Relaxed surfaces of MgBeTe2 (I-42d)

Miller indices refer to the conventional cell with roughly a = 6.2 Å, c = 11.8 Å. A slab's termination, or an adsorbate's site, needn't be the most stable one. Unless it was free, the lattice is the bulk crystal's, which may come from another functional.

A (114) slab (10 Be, 10 Mg and 20 Te atoms), relaxed in r2SCAN with the first 12 atoms held:
40
Lattice="8.6938 0 0 4.3469 10.4928 0 0 0 26.7032" pbc="T T F"
Te 4.538 6.071 12.028
Mg 4.347 3.289 12.135
Be 8.694 3.289 12.135
Te 8.503 5.754 12.242
Te 10.676 9.516 13.245
Be 6.52 6.735 13.352
Mg 10.867 6.735 13.352
Te 6.711 9.2 13.459
Te 8.885 2.469 14.462
Mg 4.347 10.181 14.569
Be 8.694 10.181 14.569
Te 4.156 2.153 14.675
Te 8.956 2.961 6.971
Te 6.318 6.497 8.23
Te 11.082 6.046 8.415
Mg 6.964 3.967 8.577
Be 1.658 3.877 8.677
Mg 8.688 1.218 8.949
Te 8.963 9.789 9.444
Be 4.373 6.742 9.64
Mg 8.716 7.025 9.617
Te 4.183 9.258 9.928
Te 1.969 2.591 10.762
Te 6.727 2.329 10.916
Mg 6.681 10.158 10.871
Be 10.814 10.217 10.901
Te 6.405 5.906 15.673
Be 2.194 3.124 15.839
Mg 6.501 3.09 15.928
Te 11.016 5.635 15.893
Be 4.329 6.739 16.412
Te 8.937 9.276 16.888
Te 4.269 9.017 17.21
Mg 8.704 6.462 17.34
Be 10.972 10.315 17.621
Mg 6.603 10.473 17.725
Te 2.123 2.588 18.205
Te 6.574 1.979 18.461
Be 8.587 3.286 18.784
Te 8.217 5.372 19.685
